Relaxed structures: Fm-3m TbTe(100) on Pmmn Cu3Al(001)

7 cells of TbTe(100) on 6 of Cu3Al(001), with [013] along [210]; the film is strained by +0.7% and −4.1% in the plane and +0.6% along its normal. The learned potential PET-MAD placed the film on the substrate, for up to three pairs of terminations. DFT then relaxed up to 6 Å on each side of the interface, with the rest of the substrate held and the rest of the film rigid, and the same atoms of each slab alone.

The interface (36 Al, 108 Cu, 28 Tb and 28 Te atoms), relaxed in r2SCAN+rVV10:
200
Lattice="8.3503 5.0961 0 -8.3503 10.1922 0 0 0 38.4" pbc="T T F"
Cu -2.09 3.83 6.916
Cu 2.086 3.83 6.916
Cu 6.261 3.83 6.916
Cu -2.089 6.36 6.917
Cu 2.086 6.36 6.917
Cu 6.261 6.36 6.917
Cu -6.265 8.926 6.916
Cu -2.089 8.926 6.916
Cu 2.086 8.926 6.916
Cu -6.264 11.456 6.917
Cu -2.089 11.456 6.917
Cu 2.086 11.456 6.917
Al -0.001 2.549 7.439
Al 4.174 2.549 7.439
Al -4.176 7.645 7.439
Al -0.001 7.645 7.439
Al 4.174 7.645 7.439
Al -0.001 12.741 7.439
Cu 0 5.094 7.518
Cu 4.175 5.094 7.518
Cu -4.175 10.19 7.518
Cu 0 10.19 7.518
Cu 4.175 10.19 7.518
Cu 0 15.286 7.518
Cu -2.087 2.547 9.074
Cu 2.088 2.547 9.074
Al -2.086 5.096 9.06
Al 2.09 5.096 9.06
Al 6.265 5.096 9.06
Cu -6.263 7.643 9.074
Cu -2.088 7.643 9.074
Cu 2.088 7.643 9.074
Al -6.261 10.192 9.06
Al -2.086 10.192 9.06
Al 2.089 10.192 9.06
Cu -2.087 12.739 9.074
Cu 0 1.281 9.765
Cu -0.001 3.815 9.766
Cu 4.174 3.815 9.766
Cu -4.175 6.377 9.765
Cu 0 6.377 9.765
Cu 4.175 6.377 9.765
Cu -4.176 8.911 9.766
Cu -0.001 8.911 9.766
Cu 4.175 8.911 9.766
Cu -4.175 11.474 9.765
Cu 0 11.473 9.765
Cu -0.001 14.007 9.766
Cu 2.088 1.276 11.245
Cu -2.088 3.819 11.244
Cu 2.088 3.819 11.244
Cu -2.088 6.372 11.245
Cu 2.088 6.372 11.245
Cu 6.263 6.372 11.245
Cu -6.263 8.915 11.244
Cu -2.088 8.915 11.244
Cu 2.088 8.915 11.244
Cu -2.088 11.468 11.245
Cu 2.088 11.468 11.245
Cu -2.088 14.011 11.244
Cu 0 0 11.974
Al 0 2.548 11.987
Al 4.175 2.548 11.987
Cu -4.175 5.096 11.974
Cu 0 5.096 11.974
Cu 4.175 5.096 11.974
Al -4.175 7.644 11.987
Al 0 7.644 11.987
Al 4.175 7.644 11.987
Cu -4.175 10.192 11.974
Cu 0 10.192 11.974
Al 0 12.74 11.987
Al -2.088 5.096 13.44
Al 2.088 5.096 13.44
Al 6.263 5.096 13.44
Al -6.263 10.192 13.44
Al -2.088 10.192 13.44
Al 2.088 10.192 13.44
Cu -2.088 2.548 13.453
Cu 2.088 2.548 13.453
Cu -6.263 7.644 13.453
Cu -2.088 7.644 13.453
Cu 2.088 7.644 13.453
Cu -2.088 12.74 13.453
Cu 0.005 1.268 14.209
Cu 0.005 3.826 14.192
Cu 4.17 3.816 14.191
Cu -4.181 6.382 14.198
Cu 0.008 6.374 14.196
Cu 4.175 6.368 14.187
Cu -4.169 8.924 14.219
Cu -0.001 8.913 14.206
Cu 4.167 8.926 14.205
Cu -4.176 11.474 14.203
Cu -0.007 11.46 14.211
Cu 0.007 13.998 14.196
Cu -2.098 6.391 15.649
Cu -2.074 3.821 15.674
Cu 2.082 3.82 15.688
Cu 2.105 6.37 15.698
Cu 6.252 6.372 15.693
Cu -6.269 8.916 15.692
Cu -2.068 8.916 15.725
Cu 2.051 8.916 15.737
Cu -6.229 11.469 15.726
Cu -2.108 11.467 15.714
Cu 2.091 11.469 15.682
Cu -2.073 13.992 15.655
Cu 4.166 5.076 16.337
Cu -8.326 10.186 16.345
Al 0.012 2.532 16.391
Al 4.186 2.615 16.432
Cu 0.024 5.113 16.354
Al 0.005 7.575 16.424
Al -4.149 7.664 16.439
Al 4.16 7.674 16.38
Cu -4.165 10.183 16.365
Cu -0.013 10.209 16.367
Cu 4.146 10.194 16.354
Al -0.03 12.7 16.436
Al 6.264 5.033 17.843
Al -2.087 5.148 17.807
Cu -6.253 7.645 17.902
Cu -2.092 2.554 17.983
Cu 2.064 2.558 18.008
Al 2.093 5.086 18
Al -6.255 10.183 18.041
Al -2.082 10.203 18.014
Al 2.084 10.217 18.029
Cu -2.062 7.641 18.059
Cu 2.114 7.627 18.057
Cu -2.097 12.737 18.071
Cu 4.257 6.334 18.42
Cu 0.033 8.922 18.433
Cu -0.091 3.856 18.471
Cu -4.218 11.472 18.456
Cu 0.053 14.002 18.525
Cu -0.031 1.256 18.584
Cu -4.179 6.368 18.567
Cu 4.205 8.925 18.613
Cu -4.18 8.924 18.707
Cu -0.012 6.382 18.828
Cu 0.023 11.462 18.79
Cu 4.182 3.813 18.856
Tb -6.11 7.527 20.641
Tb 1.114 3.053 20.723
Tb 6.953 4.62 20.732
Tb -2.508 5.294 20.709
Tb 3.353 6.852 20.812
Tb -0.161 8.943 21.003
Tb -3.709 11.163 20.979
Te -1.943 2.412 21.747
Te 4.013 3.923 21.704
Te 0.441 5.978 21.681
Te -3.151 8.198 21.698
Te 2.839 9.749 21.744
Te -0.718 11.915 21.679
Te -6.723 10.375 21.762
Tb -1.935 2.412 24.746
Tb 0.446 6.049 24.741
Tb -3.135 8.232 24.74
Te -0.148 8.961 24.734
Te -3.716 11.152 24.747
Tb -0.73 11.879 24.735
Tb 4.032 3.871 24.752
Tb 2.84 9.695 24.753
Tb -6.705 10.419 24.758
Te 1.051 3.14 24.914
Te 7.01 4.594 24.912
Te -2.529 5.324 24.909
Te 3.426 6.781 24.879
Te -6.109 7.508 24.947
Te -1.935 2.413 27.782
Te 4.029 3.869 27.782
Te 0.45 6.053 27.782
Te -3.128 8.237 27.782
Te 2.836 9.693 27.782
Te -6.707 10.421 27.782
Te -0.742 11.877 27.782
Tb 1.046 3.138 28.424
Tb 7.011 4.594 28.424
Tb -2.532 5.322 28.424
Tb 3.432 6.778 28.424
Tb -6.111 7.506 28.424
Tb -0.146 8.962 28.424
Tb -3.725 11.146 28.424
Tb -1.938 2.411 30.774
Tb 4.026 3.867 30.774
Tb 0.447 6.051 30.774
Tb -3.131 8.235 30.774
Tb 2.833 9.691 30.774
Tb -6.71 10.419 30.774
Tb -0.746 11.875 30.774
Te 1.045 3.14 31.534
Te 7.01 4.596 31.534
Te -2.533 5.324 31.534
Te 3.431 6.78 31.534
Te -6.112 7.508 31.534
Te -0.147 8.964 31.534
Te -3.726 11.148 31.534

The strained slab of Fm-3m TbTe(100) alone (28 Tb and 28 Te atoms), relaxed in r2SCAN+rVV10:
56
Lattice="8.3503 5.0961 0 -8.3503 10.1922 0 0 0 24" pbc="T T F"
Te -1.909 2.404 6.886
Te 4.056 3.86 6.886
Te 0.477 6.044 6.885
Te -3.101 8.228 6.886
Te 2.864 9.684 6.885
Te -6.68 10.412 6.886
Te -0.715 11.868 6.886
Tb 1.073 3.132 7.633
Tb 7.038 4.588 7.633
Tb -2.505 5.316 7.633
Tb 3.459 6.772 7.633
Tb -6.084 7.5 7.633
Tb -0.119 8.956 7.633
Tb -3.698 11.14 7.633
Tb -1.908 2.405 9.999
Tb 4.056 3.861 9.999
Tb 0.478 6.045 9.999
Tb -3.101 8.229 9.999
Tb 2.863 9.685 9.999
Tb -6.68 10.413 10
Tb -0.715 11.87 9.999
Te 1.074 3.133 10.667
Te 7.038 4.589 10.667
Te -2.504 5.317 10.667
Te 3.46 6.774 10.667
Te -6.083 7.501 10.667
Te -0.119 8.957 10.667
Te -3.697 11.141 10.666
Te -1.92 2.411 13.33
Te 4.044 3.867 13.33
Te 0.465 6.051 13.33
Te -3.113 8.235 13.33
Te 2.851 9.691 13.33
Te -6.692 10.419 13.33
Te -0.728 11.875 13.33
Tb 1.061 3.137 13.972
Tb 7.026 4.593 13.972
Tb -2.517 5.321 13.972
Tb 3.447 6.777 13.972
Tb -6.096 7.505 13.972
Tb -0.132 8.961 13.972
Tb -3.71 11.145 13.972
Tb -1.924 2.409 16.322
Tb 4.041 3.865 16.322
Tb 0.462 6.049 16.322
Tb -3.116 8.233 16.322
Tb 2.848 9.689 16.322
Tb -6.695 10.417 16.322
Tb -0.731 11.873 16.322
Te 1.06 3.139 17.082
Te 7.025 4.595 17.082
Te -2.518 5.323 17.082
Te 3.446 6.779 17.082
Te -6.097 7.507 17.082
Te -0.133 8.963 17.082
Te -3.711 11.147 17.082

The interface (36 Al, 108 Cu, 28 Tb and 28 Te atoms), relaxed in r2SCAN+rVV10:
200
Lattice="8.3503 5.0961 0 -8.3503 10.1922 0 0 0 38.4" pbc="T T F"
Al -2.088 5.094 6.839
Al 2.087 5.094 6.839
Al 6.262 5.094 6.839
Al -6.263 10.19 6.839
Al -2.088 10.19 6.839
Al 2.087 10.19 6.839
Cu -2.086 2.545 6.885
Cu 2.089 2.546 6.885
Cu -6.261 7.642 6.885
Cu -2.086 7.641 6.885
Cu 2.089 7.642 6.885
Cu -2.086 12.738 6.885
Cu 0 1.275 7.485
Cu 0.001 3.814 7.485
Cu 4.176 3.814 7.485
Cu -4.175 6.371 7.485
Cu 0 6.371 7.485
Cu 4.176 6.371 7.485
Cu -4.174 8.91 7.485
Cu 0.001 8.91 7.485
Cu 4.176 8.91 7.485
Cu -4.175 11.467 7.485
Cu 0 11.467 7.485
Cu 0.001 14.006 7.485
Cu 2.086 1.273 9.031
Cu -2.087 3.821 9.031
Cu 2.088 3.821 9.031
Cu -2.089 6.369 9.031
Cu 2.086 6.369 9.031
Cu 6.262 6.369 9.031
Cu -6.262 8.917 9.031
Cu -2.087 8.917 9.031
Cu 2.088 8.917 9.031
Cu -2.089 11.465 9.031
Cu 2.086 11.465 9.031
Cu -2.087 14.013 9.031
Al -0.001 2.548 9.74
Al 4.175 2.548 9.74
Cu 0 5.095 9.717
Cu 4.175 5.095 9.717
Cu 8.35 5.095 9.717
Al -4.176 7.644 9.74
Al 0 7.644 9.74
Al 4.175 7.644 9.74
Cu -4.176 10.191 9.717
Cu 0 10.191 9.717
Cu 4.175 10.191 9.717
Al -0.001 12.74 9.74
Cu -2.087 2.547 11.222
Cu 2.088 2.546 11.222
Al -2.088 5.096 11.225
Al 2.087 5.096 11.225
Al 6.263 5.096 11.225
Cu -6.263 7.643 11.222
Cu -2.087 7.643 11.222
Cu 2.088 7.643 11.222
Al -6.263 10.192 11.225
Al -2.088 10.192 11.225
Al 2.087 10.192 11.225
Cu -2.087 12.739 11.222
Cu 0 1.27 11.956
Cu 0 3.826 11.956
Cu 4.175 3.826 11.956
Cu -4.175 6.366 11.956
Cu 0 6.366 11.956
Cu 4.175 6.366 11.956
Cu -4.175 8.922 11.956
Cu 0 8.922 11.956
Cu 4.175 8.922 11.956
Cu -4.175 11.462 11.956
Cu 0 11.462 11.956
Cu 0 14.018 11.956
Cu 2.088 1.278 13.406
Cu -2.088 3.818 13.406
Cu 2.088 3.818 13.406
Cu -2.088 6.374 13.406
Cu 2.088 6.374 13.406
Cu 6.263 6.374 13.406
Cu -6.263 8.914 13.406
Cu -2.088 8.914 13.406
Cu 2.088 8.914 13.406
Cu -2.088 11.47 13.406
Cu 2.088 11.47 13.406
Cu -2.088 14.01 13.406
Cu 0 0.002 14.149
Al -0.005 2.548 14.142
Cu -0.003 5.09 14.139
Al -0.001 7.646 14.142
Cu 0 10.198 14.137
Al 0.003 12.739 14.143
Cu -4.17 5.102 14.158
Cu 4.181 5.099 14.164
Al -4.176 7.635 14.163
Al 4.178 7.659 14.156
Cu -4.188 10.185 14.169
Al -4.176 12.734 14.161
Al 2.079 5.081 15.641
Al -2.086 10.204 15.627
Al 2.087 10.205 15.625
Cu 2.094 2.545 15.657
Al -2.083 5.088 15.651
Al 6.282 5.108 15.691
Cu -6.245 7.643 15.695
Cu 2.103 7.643 15.674
Cu -2.106 7.651 15.689
Cu 6.245 7.65 15.693
Al -6.286 10.195 15.691
Cu -2.099 12.745 15.656
Cu -0.006 1.314 16.329
Cu -0.017 3.796 16.337
Cu -0.003 6.371 16.303
Cu 4.19 6.362 16.343
Cu -0.007 8.931 16.314
Cu 0.017 11.482 16.34
Cu 0.006 13.987 16.319
Cu 4.191 3.836 16.366
Cu -4.17 6.337 16.389
Cu -4.197 8.933 16.366
Cu 4.185 8.964 16.373
Cu -4.208 11.442 16.384
Cu -2.102 11.49 17.844
Cu 2.105 3.778 17.882
Cu 6.273 3.832 17.924
Cu -2.06 6.342 17.917
Cu 2.083 6.341 17.866
Cu -2.096 8.959 17.89
Cu 2.063 8.959 17.858
Cu 2.076 1.28 17.968
Cu -2.099 3.835 18.011
Cu 6.247 6.412 18.017
Cu -6.26 8.908 17.996
Cu 2.103 11.45 17.972
Cu 0.084 5.059 18.417
Cu 8.334 5.107 18.369
Al 4.068 7.68 18.422
Al -4.112 7.627 18.455
Al 0.003 7.656 18.46
Cu -0.064 10.23 18.475
Al -4.138 12.734 18.491
Al 0 2.551 18.645
Cu 4.161 5.126 18.59
Al -0.007 12.746 18.583
Cu -4.162 10.157 18.664
Cu -4.178 5.111 18.803
Tb 1.483 9.413 20.626
Tb 2.504 3.701 20.702
Tb -1.155 5.744 20.684
Tb -2.173 11.476 20.658
Tb -8.13 10.107 20.946
Tb 5.061 7.101 21.053
Tb -4.608 7.993 21.3
Te 5.585 4.173 21.747
Te -3.996 4.977 21.716
Te -5.184 10.97 21.707
Te -0.37 2.883 21.783
Te 1.932 6.534 21.761
Te -1.54 8.652 21.773
Te 0.755 12.249 21.781
Te -4.581 7.946 24.721
Tb -0.389 2.849 24.814
Tb 5.566 4.294 24.771
Tb -3.981 5.027 24.785
Tb 1.981 6.487 24.762
Te 4.974 7.207 24.78
Tb -1.584 8.672 24.772
Tb -5.17 10.865 24.761
Tb 0.775 12.303 24.799
Te -8.15 10.126 24.861
Te 2.585 3.582 24.98
Te -1.004 5.757 24.982
Te 1.396 9.398 25.014
Te -2.197 11.574 25.002
Te -0.4 2.845 27.822
Te 5.565 4.301 27.822
Te -3.978 5.029 27.822
Te 1.986 6.485 27.822
Te -1.592 8.669 27.822
Te -5.171 10.853 27.822
Te 0.793 12.309 27.822
Tb 2.582 3.57 28.464
Tb -0.997 5.754 28.464
Tb 4.968 7.21 28.464
Tb -4.575 7.938 28.464
Tb 1.389 9.394 28.464
Tb -8.154 10.122 28.464
Tb -2.189 11.578 28.464
Tb -0.403 2.843 30.814
Tb 5.562 4.298 30.814
Tb -3.982 5.027 30.814
Tb 1.983 6.483 30.814
Tb -1.596 8.667 30.814
Tb -5.174 10.851 30.814
Tb 0.79 12.307 30.814
Te 2.581 3.572 31.574
Te -0.998 5.756 31.574
Te 4.967 7.212 31.574
Te -4.576 7.94 31.574
Te 1.388 9.396 31.574
Te -8.155 10.124 31.574
Te -2.19 11.58 31.574
